Relaxed structures: La2ZnTiO6

In La2ZnTiO6, every La atom was replaced by Sc, Y or Lu. Each began in the structure of La2ZnTiO6, and the atoms and the lattice relaxed within its symmetry.

La2ZnTiO6 (R-3), relaxed in LDA (VASP):
{"group": "R-3", "cell": {"a": 5.558, "c": 13.206}, "sites": [["La", "6c", 0, 0, 0.2495], ["O", "18f", 0.0128, 0.4309, 0.2489], ["Ti", "3b", 0, 0, 0.5], ["Zn", "3a", 0, 0, 0]]}

La2ZnTiO6 (R-3), relaxed in r2SCAN+D3(BJ)-ATM (our DFT code):
{"group": "R-3", "cell": {"a": 5.611, "c": 13.417}, "sites": [["La", "6c", 0, 0, 0.2497], ["O", "18f", 0.0131, 0.4323, 0.2486], ["Ti", "3b", 0, 0, 0.5], ["Zn", "3a", 0, 0, 0]]}

La2ZnTiO6 (R-3), relaxed in MS-B86bl (VASP):
{"group": "R-3", "cell": {"a": 5.665, "c": 13.565}, "sites": [["La", "6c", 0, 0, 0.2503], ["O", "18f", 0.0151, 0.4264, 0.2486], ["Ti", "3b", 0, 0, 0.5], ["Zn", "3a", 0, 0, 0]]}

La2ZnTiO6 (R-3), relaxed in B1WC (VASP):
{"group": "R-3", "cell": {"a": 5.583, "c": 13.301}, "sites": [["La", "6c", 0, 0, 0.2499], ["O", "18f", 0.0142, 0.4312, 0.2486], ["Ti", "3b", 0, 0, 0.5], ["Zn", "3a", 0, 0, 0]]}

Sc2ZnTiO6 (R-3), relaxed in PBEsol (our DFT code):
{"group": "R-3", "cell": {"a": 5.289, "c": 13.785}, "sites": [["O", "18f", 0.0186, 0.2981, 0.5888], ["Sc", "6c", 0, 0, 0.2925], ["Ti", "3b", 0, 0, 0.5], ["Zn", "3a", 0, 0, 0]]}

Sc2ZnTiO6 (R-3), relaxed in LDA (VASP):
{"group": "R-3", "cell": {"a": 5.25, "c": 13.632}, "sites": [["O", "18f", 0.0209, 0.7215, 0.589], ["Sc", "6c", 0, 0, 0.2915], ["Ti", "3b", 0, 0, 0.5], ["Zn", "3a", 0, 0, 0]]}

Sc2ZnTiO6 (R-3), relaxed in r2SCAN+D3(BJ)-ATM (our DFT code):
{"group": "R-3", "cell": {"a": 5.294, "c": 13.767}, "sites": [["O", "18f", 0.0201, 0.7209, 0.5886], ["Sc", "6c", 0, 0, 0.2914], ["Ti", "3b", 0, 0, 0.5], ["Zn", "3a", 0, 0, 0]]}

Sc2ZnTiO6 (R-3), relaxed in MS-B86bl (VASP):
{"group": "R-3", "cell": {"a": 5.366, "c": 14.016}, "sites": [["O", "18f", 0.0183, 0.7217, 0.5887], ["Sc", "6c", 0, 0, 0.2939], ["Ti", "3b", 0, 0, 0.5], ["Zn", "3a", 0, 0, 0]]}

Sc2ZnTiO6 (R-3), relaxed in HSE06 (our DFT code):
{"group": "R-3", "cell": {"a": 5.303, "c": 13.841}, "sites": [["O", "18f", 0.0167, 0.2957, 0.5886], ["Sc", "6c", 0, 0, 0.2932], ["Ti", "3b", 0, 0, 0.5], ["Zn", "3a", 0, 0, 0]]}

Sc2ZnTiO6 (R-3), relaxed in B1WC (VASP):
{"group": "R-3", "cell": {"a": 5.281, "c": 13.722}, "sites": [["O", "18f", 0.0194, 0.7219, 0.5887], ["Sc", "6c", 0, 0, 0.2919], ["Ti", "3b", 0, 0, 0.5], ["Zn", "3a", 0, 0, 0]]}

Y2ZnTiO6 (R-3), relaxed in PBEsol (our DFT code):
{"group": "R-3", "cell": {"a": 5.498, "c": 13.159}, "sites": [["O", "18f", 0.0244, 0.4102, 0.2532], ["Ti", "3b", 0, 0, 0.5], ["Y", "6c", 0, 0, 0.2663], ["Zn", "3a", 0, 0, 0]]}

Y2ZnTiO6 (R-3), relaxed in LDA (VASP):
{"group": "R-3", "cell": {"a": 5.459, "c": 12.924}, "sites": [["O", "18f", 0.0219, 0.41, 0.2529], ["Ti", "3b", 0, 0, 0.5], ["Y", "6c", 0, 0, 0.2625], ["Zn", "3a", 0, 0, 0]]}

Y2ZnTiO6 (R-3), relaxed in r2SCAN+D3(BJ)-ATM (our DFT code):
{"group": "R-3", "cell": {"a": 5.503, "c": 13.107}, "sites": [["O", "18f", 0.0214, 0.4101, 0.2522], ["Ti", "3b", 0, 0, 0.5], ["Y", "6c", 0, 0, 0.2621], ["Zn", "3a", 0, 0, 0]]}

Y2ZnTiO6 (R-3), relaxed in MS-B86bl (VASP):
{"group": "R-3", "cell": {"a": 5.559, "c": 13.456}, "sites": [["O", "18f", 0.0266, 0.4089, 0.2531], ["Ti", "3b", 0, 0, 0.5], ["Y", "6c", 0, 0, 0.2694], ["Zn", "3a", 0, 0, 0]]}

Y2ZnTiO6 (R-3), relaxed in HSE06 (our DFT code):
{"group": "R-3", "cell": {"a": 5.509, "c": 13.292}, "sites": [["O", "18f", 0.0268, 0.4109, 0.253], ["Ti", "3b", 0, 0, 0.5], ["Y", "6c", 0, 0, 0.2686], ["Zn", "3a", 0, 0, 0]]}

Y2ZnTiO6 (R-3), relaxed in B1WC (VASP):
{"group": "R-3", "cell": {"a": 5.481, "c": 13.111}, "sites": [["O", "18f", 0.0246, 0.4107, 0.253], ["Ti", "3b", 0, 0, 0.5], ["Y", "6c", 0, 0, 0.2659], ["Zn", "3a", 0, 0, 0]]}

Lu2ZnTiO6 (R-3), relaxed in PBEsol (our DFT code):
{"group": "R-3", "cell": {"a": 5.449, "c": 13.432}, "sites": [["Lu", "6c", 0, 0, 0.2781], ["O", "18f", 0.0297, 0.4047, 0.2545], ["Ti", "3b", 0, 0, 0.5], ["Zn", "3a", 0, 0, 0]]}

Lu2ZnTiO6 (R-3), relaxed in LDA (VASP):
{"group": "R-3", "cell": {"a": 5.411, "c": 13.214}, "sites": [["Lu", "6c", 0, 0, 0.2756], ["O", "18f", 0.028, 0.4056, 0.2546], ["Ti", "3b", 0, 0, 0.5], ["Zn", "3a", 0, 0, 0]]}

Lu2ZnTiO6 (R-3), relaxed in r2SCAN+D3(BJ)-ATM (our DFT code):
{"group": "R-3", "cell": {"a": 5.452, "c": 13.379}, "sites": [["Lu", "6c", 0, 0, 0.2759], ["O", "18f", 0.0282, 0.4048, 0.2542], ["Ti", "3b", 0, 0, 0.5], ["Zn", "3a", 0, 0, 0]]}

Lu2ZnTiO6 (R-3), relaxed in MS-B86bl (VASP):
{"group": "R-3", "cell": {"a": 5.506, "c": 13.719}, "sites": [["Lu", "6c", 0, 0, 0.2806], ["O", "18f", 0.0313, 0.4037, 0.2543], ["Ti", "3b", 0, 0, 0.5], ["Zn", "3a", 0, 0, 0]]}

Lu2ZnTiO6 (R-3), relaxed in HSE06 (our DFT code):
{"group": "R-3", "cell": {"a": 5.469, "c": 13.499}, "sites": [["Lu", "6c", 0, 0, 0.2781], ["O", "18f", 0.0312, 0.6251, 0.2541], ["Ti", "3b", 0, 0, 0.5], ["Zn", "3a", 0, 0, 0]]}

Lu2ZnTiO6 (R-3), relaxed in B1WC (VASP):
{"group": "R-3", "cell": {"a": 5.444, "c": 13.349}, "sites": [["Lu", "6c", 0, 0, 0.2763], ["O", "18f", 0.0295, 0.4066, 0.2542], ["Ti", "3b", 0, 0, 0.5], ["Zn", "3a", 0, 0, 0]]}

Lu2ZnTiO6 (R-3), held on the lattice of La2ZnTiO6, relaxed in r2SCAN (our DFT code):
{"group": "R-3", "cell": {"a": 5.624, "c": 13.455}, "sites": [["Lu", "6c", 0, 0, 0.2792], ["O", "18f", 0.0349, 0.2974, 0.5886], ["Ti", "3b", 0, 0, 0.5], ["Zn", "3a", 0, 0, 0]]}

Lu2ZnTiO6 (R-3), held on the lattice of La2ZnTiO6, relaxed in PBEsol (our DFT code):
{"group": "R-3", "cell": {"a": 5.6, "c": 13.341}, "sites": [["Lu", "6c", 0, 0, 0.2788], ["O", "18f", 0.0352, 0.2977, 0.5888], ["Ti", "3b", 0, 0, 0.5], ["Zn", "3a", 0, 0, 0]]}

Lu2ZnTiO6 (R-3), held on the lattice of La2ZnTiO6, relaxed in LDA (VASP):
{"group": "R-3", "cell": {"a": 5.558, "c": 13.207}, "sites": [["Lu", "6c", 0, 0, 0.2775], ["O", "18f", 0.0342, 0.4048, 0.2556], ["Ti", "3b", 0, 0, 0.5], ["Zn", "3a", 0, 0, 0]]}

Lu2ZnTiO6 (R-3), held on the lattice of La2ZnTiO6, relaxed in r2SCAN+D3(BJ)-ATM (our DFT code):
{"group": "R-3", "cell": {"a": 5.611, "c": 13.417}, "sites": [["Lu", "6c", 0, 0, 0.2786], ["O", "18f", 0.0351, 0.4042, 0.2552], ["Ti", "3b", 0, 0, 0.5], ["Zn", "3a", 0, 0, 0]]}

Lu2ZnTiO6 (R-3), held on the lattice of La2ZnTiO6, relaxed in HSE06 (our DFT code):
{"group": "R-3", "cell": {"a": 5.617, "c": 13.434}, "sites": [["Lu", "6c", 0, 0, 0.2793], ["O", "18f", 0.0352, 0.2962, 0.5882], ["Ti", "3b", 0, 0, 0.5], ["Zn", "3a", 0, 0, 0]]}

Lu2ZnTiO6 (R-3), held on the lattice of La2ZnTiO6, relaxed in B1WC (VASP):
{"group": "R-3", "cell": {"a": 5.583, "c": 13.302}, "sites": [["Lu", "6c", 0, 0, 0.2776], ["O", "18f", 0.0351, 0.406, 0.2551], ["Ti", "3b", 0, 0, 0.5], ["Zn", "3a", 0, 0, 0]]}
